Relaxed point defects in CaBi2Te4 (R-3m)

Each is one defect in a periodic cell, named by the atoms that it adds and removes. Nearby atoms may have rearranged, and its site needn't be the most stable one. Unless it was free, the lattice is the bulk crystal's, which may come from another functional.

Ca in place of one Te atom (Bi14Ca8Te27, charge -2), relaxed in r2SCAN+rVV10:
49
Lattice="-11.0561 -3.83 0 -8.8449 7.6599 0 -2.2112 -1.2767 -14.2319" pbc="T T T"
Ca -15.443 -1.274 -14.184
Ca -11.077 -1.293 -14.162
Ca -6.619 -1.27 -14.211
Ca -17.743 2.512 -14.173
Ca -13.308 2.577 -14.19
Ca -8.827 2.574 -14.195
Ca -11.052 6.375 -14.191
Te -4.41 -0.004 -12.453
Te -13.253 0.056 -12.453
Te -15.561 3.843 -12.477
Te -11.067 3.831 -12.465
Te -11.098 -3.839 -12.395
Te -17.65 -0.053 -12.429
Te -8.829 0.006 -12.413
Bi -8.844 -2.586 -10.364
Bi -15.489 1.302 -10.412
Bi -11.087 1.301 -10.374
Bi -6.575 1.3 -10.343
Bi -13.041 5.252 -10.145
Bi -9.077 5.223 -9.962
Bi -13.264 -2.821 -9.914
Te -6.581 -1.276 -8.676
Te -11.005 -1.222 -8.668
Te -8.822 2.54 -8.652
Te -17.662 2.569 -8.66
Te -13.246 2.604 -8.684
Te -15.464 -1.207 -8.637
Ca -11.129 6.323 -7.61
Te -11.093 -3.86 -5.659
Te -13.299 -0.043 -5.655
Te -15.482 3.801 -5.654
Te -8.852 -0.031 -5.645
Te -4.451 -0.025 -5.636
Te -11.079 3.804 -5.623
Te -6.673 3.811 -5.646
Bi -13.298 -2.574 -3.948
Bi -8.738 -2.524 -3.925
Bi -11.091 1.136 -3.914
Bi -15.482 1.272 -3.948
Bi -6.738 1.355 -3.888
Bi -13.258 5.081 -3.916
Bi -8.837 5.116 -3.935
Te -11.056 -1.261 -1.931
Te -6.667 -1.306 -1.903
Te -17.707 2.548 -1.923
Te -13.272 2.542 -1.924
Te -8.836 2.533 -1.911
Te -4.424 2.542 -1.912
Te -11.064 6.381 -1.92

Ca in place of one Te atom (Bi14Ca8Te27, charge +1, atomic moments summing to 0.7 μB), relaxed in r2SCAN+rVV10:
49
Lattice="-11.0561 -3.83 0 -8.8449 7.6599 0 -2.2112 -1.2767 -14.2319" pbc="T T T"
Ca -11.03 -1.317 -14.226
Ca -6.648 -1.285 -14.225
Ca -17.691 2.499 -14.228
Ca -13.283 2.578 -14.229
Ca -8.827 2.559 -14.2
Ca -11.064 6.339 -14.211
Te -11.064 -3.851 -12.399
Te -17.657 -0.021 -12.377
Te -13.257 -0.044 -12.36
Te -8.846 0.007 -12.374
Te -4.433 -0.003 -12.39
Te -15.506 3.818 -12.424
Te -11.071 3.805 -12.371
Bi -13.236 -2.404 -10.485
Bi -15.537 1.385 -10.35
Bi -8.806 -2.518 -10.343
Bi -6.606 1.346 -10.342
Bi -11.025 1.383 -10.264
Bi -13.114 5.252 -10.184
Bi -9.013 5.289 -10.148
Te -11.05 -1.264 -8.679
Te -15.416 -1.226 -8.693
Te -6.604 -1.233 -8.645
Te -17.694 2.599 -8.639
Te -13.251 2.639 -8.63
Te -8.831 2.654 -8.62
Ca -11.106 6.234 -7.493
Te -11.11 -3.889 -5.638
Te -13.303 -0.063 -5.638
Te -8.871 -0.06 -5.641
Te -4.447 -0.062 -5.639
Te -15.478 3.78 -5.643
Te -11.068 3.755 -5.589
Te -6.663 3.8 -5.63
Bi -13.325 -2.585 -3.939
Bi -8.731 -2.55 -3.914
Bi -11.089 1.073 -3.889
Bi -15.484 1.251 -3.94
Bi -6.759 1.337 -3.899
Bi -13.264 5.04 -3.919
Bi -8.835 5.101 -3.909
Te -11.057 -1.298 -1.908
Te -6.661 -1.34 -1.922
Te -17.711 2.53 -1.9
Te -13.243 2.515 -1.893
Te -8.829 2.508 -1.897
Te -4.448 2.516 -1.909
Te -11.069 6.362 -1.888
Ca -13.293 -0.023 -0.004

Ca in place of one Te atom (Bi14Ca8Te27, charge -1, atomic moments summing to 0.6 μB), relaxed in r2SCAN+rVV10:
49
Lattice="-11.0561 -3.83 0 -8.8449 7.6599 0 -2.2112 -1.2767 -14.2319" pbc="T T T"
Ca -13.256 -5.102 -14.205
Ca -15.442 -1.268 -14.191
Ca -11.081 -1.286 -14.161
Ca -6.608 -1.254 -14.202
Ca -17.733 2.52 -14.179
Ca -13.309 2.6 -14.196
Ca -8.815 2.564 -14.218
Te -15.55 3.861 -12.451
Te -11.089 -3.833 -12.379
Te -17.655 -0.051 -12.424
Te -8.83 0.009 -12.399
Te -4.383 0.002 -12.412
Te -13.264 0.094 -12.438
Te -11.029 3.837 -12.443
Bi -8.847 -2.6 -10.355
Bi -15.514 1.284 -10.411
Bi -11.093 1.252 -10.36
Bi -6.57 1.27 -10.343
Bi -13.024 5.15 -10.205
Bi -9.11 5.142 -10.079
Bi -13.272 -2.727 -9.951
Te -6.541 -1.294 -8.681
Te -17.718 2.545 -8.671
Te -8.824 2.522 -8.664
Te -13.263 2.569 -8.684
Te -15.479 -1.206 -8.63
Te -11.009 -1.238 -8.637
Ca -11.129 6.379 -7.611
Te -13.3 -0.042 -5.652
Te -15.481 3.805 -5.65
Te -11.092 -3.857 -5.644
Te -8.852 -0.025 -5.638
Te -4.455 -0.025 -5.629
Te -11.076 3.824 -5.64
Te -6.673 3.816 -5.638
Bi -13.305 -2.575 -3.945
Bi -8.728 -2.515 -3.908
Bi -11.092 1.141 -3.92
Bi -15.48 1.271 -3.946
Bi -6.747 1.363 -3.881
Bi -13.263 5.073 -3.922
Bi -8.839 5.12 -3.928
Te -6.668 -1.302 -1.896
Te -11.053 -1.248 -1.931
Te -8.836 2.538 -1.905
Te -4.419 2.546 -1.908
Te -17.707 2.553 -1.918
Te -13.267 2.55 -1.919
Te -11.059 6.398 -1.91

Bi in place of one Ca atom (Bi33Ca15Te64, charge +1), relaxed in r2SCAN+rVV10:
112
Lattice="8.8449 -5.1066 -14.2319 0 10.2132 -14.2319 8.8449 5.1066 14.2319" pbc="T T T"
Te 8.846 5.106 -22.828
Te 8.846 2.551 -19.866
Te 6.642 6.379 -19.866
Te 11.062 6.387 -19.861
Bi 8.847 0.018 -18.196
Bi 6.627 3.823 -18.153
Bi 11.066 3.823 -18.158
Bi 4.44 7.648 -18.201
Bi 13.252 7.648 -18.192
Bi 8.847 7.669 -18.155
Te 8.858 -2.566 -16.084
Te 6.652 1.281 -16.106
Te 11.066 1.284 -16.109
Te 4.441 5.113 -16.106
Te 8.86 5.11 -16.101
Te 13.276 5.11 -16.109
Te 2.206 8.949 -16.094
Te 6.648 8.935 -16.107
Te 11.071 8.935 -16.106
Te 15.502 8.948 -16.077
Ca 6.631 -1.269 -14.227
Ca 4.424 2.553 -14.23
Ca 8.847 2.553 -14.227
Ca 2.217 6.375 -14.231
Ca 6.637 6.383 -14.227
Ca 11.058 6.383 -14.226
Ca 8.846 10.212 -14.23
Ca 13.258 10.212 -14.225
Te 8.834 -0.01 -12.357
Te 6.621 3.824 -12.354
Te 11.047 3.825 -12.355
Te 4.407 7.659 -12.36
Te 8.836 7.659 -12.354
Te 13.26 7.657 -12.354
Bi 8.842 -2.543 -10.275
Bi 6.638 1.284 -10.292
Bi 11.051 1.283 -10.292
Bi 4.431 5.109 -10.293
Bi 8.846 5.108 -10.289
Bi 13.261 5.108 -10.291
Bi 2.222 8.929 -10.276
Bi 6.637 8.93 -10.293
Bi 11.054 8.93 -10.29
Bi 15.472 8.934 -10.273
Te 6.632 -1.273 -8.587
Te 11.052 -1.274 -8.598
Te 4.424 2.556 -8.602
Te 8.843 2.557 -8.597
Te 13.262 2.556 -8.601
Te 2.211 6.382 -8.592
Te 6.635 6.383 -8.597
Te 11.052 6.382 -8.595
Te 15.475 6.381 -8.589
Te 4.422 10.209 -8.599
Te 8.843 10.21 -8.602
Te 13.262 10.214 -8.585
Te 4.429 -0.002 -5.64
Te 8.849 0.002 -5.625
Te 13.271 0.003 -5.627
Te 2.217 3.831 -5.636
Te 6.64 3.83 -5.631
Te 11.058 3.83 -5.629
Te 15.48 3.831 -5.634
Te 4.43 7.658 -5.627
Te 8.85 7.656 -5.63
Te 13.268 7.657 -5.624
Te 6.641 11.486 -5.628
Te 11.061 11.485 -5.638
Bi 2.219 1.278 -3.953
Bi 15.47 1.285 -3.951
Bi 8.85 12.755 -3.953
Bi 6.638 1.282 -3.937
Bi 11.056 1.282 -3.934
Bi 4.432 5.104 -3.936
Bi 8.847 5.105 -3.938
Bi 13.261 5.104 -3.934
Bi 6.641 8.929 -3.935
Bi 11.054 8.927 -3.933
Te 4.431 2.555 -1.873
Te 8.857 2.553 -1.873
Te 13.286 2.554 -1.867
Te 6.646 6.387 -1.873
Te 11.073 6.388 -1.872
Te 8.859 10.222 -1.87
Bi 0.002 0 0.002
Ca 4.434 -0.001 -0.003
Ca 2.219 3.841 0.001
Ca 6.634 3.829 -0.001
Ca 11.056 3.829 0
Ca 4.424 7.66 0.002
Ca 8.847 7.659 0
Ca 6.628 11.479 0.003
Te 2.191 1.265 1.848
Te 6.622 1.276 1.879
Te 11.044 1.275 1.879
Te 15.485 1.263 1.866
Te 4.417 5.103 1.88
Te 8.834 5.102 1.873
Te 13.253 5.099 1.879
Te 6.627 8.929 1.88
Te 11.041 8.932 1.879
Te 8.833 12.778 1.856
Bi 8.846 2.543 3.927
Bi 6.627 6.39 3.93
Bi 11.064 6.389 3.928
Bi 4.439 2.564 3.965
Bi 13.251 2.564 3.975
Bi 8.845 10.194 3.97
Te 6.63 3.826 5.633
Te 11.05 3.833 5.643
Te 8.846 7.661 5.641
Te 8.846 5.107 8.6
